Relaxed crystal structures

Cs2ScTa3O10 (Cm), relaxed in r2SCAN:
{"group": "Cm", "cell": {"a": 20.606, "b": 3.899, "c": 6.53, "beta": 90.14}, "sites": [["Cs", "2a", 0.187, 0.5, 0.741], ["Cs", "2a", 0.8014, 0, 0.2961], ["Ta", "2a", 0.0924, 0, 0.29], ["Ta", "2a", 0.8859, 0.5, 0.7641], ["Ta", "2a", 0.0187, 0, 0.8414], ["Sc", "2a", 0.9624, 0.5, 0.2272], ["O", "2a", 0.0555, 0, 0.5802], ["O", "2a", 0.9197, 0.5, 0.4889], ["O", "2a", 0.9902, 0, 0.1576], ["O", "2a", 0.0023, 0.5, 0.8636], ["O", "2a", 0.9183, 0, 0.7801], ["O", "2a", 0.0719, 0.5, 0.2893], ["O", "2a", 0.177, 0, 0.3511], ["O", "2a", 0.8008, 0.5, 0.7066], ["O", "2a", 0.1006, 0, -0.0179], ["O", "2a", 0.8821, 0.5, 1.0589]]}

Tl2ScTa3O10 (Cm), relaxed in r2SCAN:
{"group": "Cm", "cell": {"a": 19.678, "b": 3.863, "c": 6.51, "beta": 88.1}, "sites": [["Tl", "2a", 0.187, 0.5, 0.741], ["Tl", "2a", 0.7979, 0, 0.3152], ["Ta", "2a", 0.0897, 0, 0.3129], ["Ta", "2a", 0.8714, 0.5, 0.8086], ["Ta", "2a", 0.0123, 0, 0.8717], ["Sc", "2a", 0.9528, 0.5, 0.2649], ["O", "2a", 0.0469, 0, 0.6027], ["O", "2a", 0.9063, 0.5, 0.5303], ["O", "2a", 0.981, 0, 0.1912], ["O", "2a", -0.0083, 0.5, 0.8974], ["O", "2a", 0.9046, 0, 0.8251], ["O", "2a", 0.0666, 0.5, 0.3115], ["O", "2a", 0.1771, 0, 0.3749], ["O", "2a", 0.7817, 0.5, 0.7649], ["O", "2a", 0.0974, 0, 0.0022], ["O", "2a", 0.8662, 0.5, 1.1096]]}

Tl2GaTa3O10 (P1), relaxed in r2SCAN:
{"group": "P1", "cell": {"a": 9.987, "b": 3.822, "c": 6.52, "alpha": 89.53, "beta": 88.26, "gamma": 101.51}, "sites": [["Tl", "1a", 0.36, 0.75, 0.75], ["Tl", "1a", 0.5834, 0.7254, 0.3208], ["Ta", "1a", 0.152, 0.0899, 0.3331], ["Ta", "1a", 0.733, 0.3839, 0.8099], ["Ta", "1a", 0.0095, 0.0237, 0.8898], ["Ga", "1a", 0.8825, 0.4468, 0.2755], ["O", "1a", 0.0794, 0.0553, 0.6232], ["O", "1a", 0.7977, 0.4169, 0.5289], ["O", "1a", 0.9345, 0.9782, 0.2099], ["O", "1a", 0.9685, 0.5014, 0.9057], ["O", "1a", 0.7964, 0.9142, 0.8283], ["O", "1a", 0.0942, 0.561, 0.3263], ["O", "1a", 0.3285, 0.175, 0.3923], ["O", "1a", 0.5515, 0.3076, 0.7758], ["O", "1a", 0.1773, 0.1098, 0.0248], ["O", "1a", 0.7261, 0.3684, 0.1143]]}

RbSr2Ta3O10 (P4/mmm), relaxed in r2SCAN:
{"group": "P4/mmm", "cell": {"a": 3.925, "c": 15.314}, "sites": [["Rb", "1a", 0, 0, 0], ["Sr", "2g", 0, 0, 0.3539], ["Ta", "1d", 0.5, 0.5, 0.5], ["Ta", "2h", 0.5, 0.5, 0.2145], ["O", "2e", 0, 0.5, 0.5], ["O", "2h", 0.5, 0.5, 0.0989], ["O", "2h", 0.5, 0.5, 0.3722], ["O", "4i", 0, 0.5, 0.2415]]}

Rb2GaTa3O10 (Cm), relaxed in r2SCAN:
{"group": "Cm", "cell": {"a": 19.458, "b": 3.843, "c": 6.522, "beta": 91.35}, "sites": [["Rb", "2a", 0, 0, 0], ["Rb", "2a", 0.1182, 0, 0.4249], ["Ga", "2a", 0.3469, 0, 0.9282], ["Ta", "2a", 0.4212, 0, 0.4625], ["Ta", "2a", 0.7109, 0, 0.9879], ["Ta", "2a", 0.7835, 0, 0.5435], ["O", "2a", 0.2388, 0, 0.9825], ["O", "2a", 0.3004, 0, 0.5566], ["O", "2a", 0.3874, 0, 0.1816], ["O", "2a", 0.4233, 0, 0.7609], ["O", "2a", 0.5116, 0, 0.4178], ["O", "2a", 0.6214, 0, 0.0419], ["O", "2a", 0.6978, 0, 0.68], ["O", "2a", 0.7436, 0, 0.2814], ["O", "2a", 0.8191, 0, 0.8623], ["O", "2a", 0.8883, 0, 0.4769]]}

RbSn2Ta3O10 (Amm2), relaxed in r2SCAN:
{"group": "Amm2", "cell": {"a": 15.344, "b": 5.561, "c": 5.613}, "sites": [["Rb", "2a", 0, 0, 0.01], ["Sn", "4c", 0.3521, 0, 0.0699], ["Ta", "2b", 0.5, 0, 0.5066], ["Ta", "4c", 0.2128, 0, 0.4987], ["O", "4e", 0.5, 0.2406, 0.2202], ["O", "4c", 0.0977, 0, 0.4994], ["O", "4c", 0.371, 0, 0.4519], ["O", "8f", 0.2375, 0.2374, 0.2228]]}

KPb2Ta3O10 (P1), relaxed in r2SCAN:
{"group": "P1", "cell": {"a": 3.944, "b": 3.955, "c": 15.352, "alpha": 97.42, "beta": 90.07, "gamma": 89.78}, "sites": [["K", "1a", 0.5, 0.263, 0.5266], ["Pb", "1a", 0.5284, 0.6024, 0.1493], ["Pb", "1a", 0.5283, 0.4608, 0.8523], ["Ta", "1a", 0.0012, 0.0012, -0.0013], ["Ta", "1a", -0.0003, 0.1435, 0.2904], ["Ta", "1a", -0.0041, 0.8527, 0.71], ["O", "1a", 0.4858, 0.9682, -0.0034], ["O", "1a", 0.9749, 0.4817, -0.0032], ["O", "1a", 0.9747, 0.0359, 0.1273], ["O", "1a", 0.9725, 0.9019, 0.8672], ["O", "1a", 0.4943, 0.1171, 0.2636], ["O", "1a", 0.9876, 0.6239, 0.2632], ["O", "1a", 0.4897, 0.8465, 0.7327], ["O", "1a", 0.9815, 0.3558, 0.7323], ["O", "1a", -0.0002, 0.2012, 0.4056], ["O", "1a", -0.0059, 0.7922, 0.5933]]}

TlPb2Ta3O10 (Amm2), relaxed in r2SCAN:
{"group": "Amm2", "cell": {"a": 15.445, "b": 5.566, "c": 5.598}, "sites": [["Tl", "2a", 0, 0, 0.01], ["Pb", "4c", 0.3538, 0, -0.0801], ["Ta", "2b", 0.5, 0, 0.3919], ["Ta", "4c", 0.2146, 0, 0.3894], ["O", "4e", 0.5, 0.244, 0.1193], ["O", "4c", 0.0999, 0, 0.383], ["O", "4c", 0.3718, 0, 0.3629], ["O", "8f", 0.2391, 0.246, 0.1283]]}

RbCa2Ta3O10 (Amm2), relaxed in r2SCAN:
{"group": "Amm2", "cell": {"a": 15.128, "b": 5.515, "c": 5.518}, "sites": [["Rb", "2a", 0, 0, 0.01], ["Ca", "4c", 0.3504, 0, 0.0275], ["Ta", "2b", 0.5, 0, 0.4959], ["Ta", "4c", 0.2188, 0, 0.5112], ["O", "4e", 0.5, 0.2352, 0.2216], ["O", "4c", 0.1013, 0, 0.5082], ["O", "4c", 0.3711, 0, 0.4928], ["O", "8f", 0.247, 0.2512, 0.2602]]}
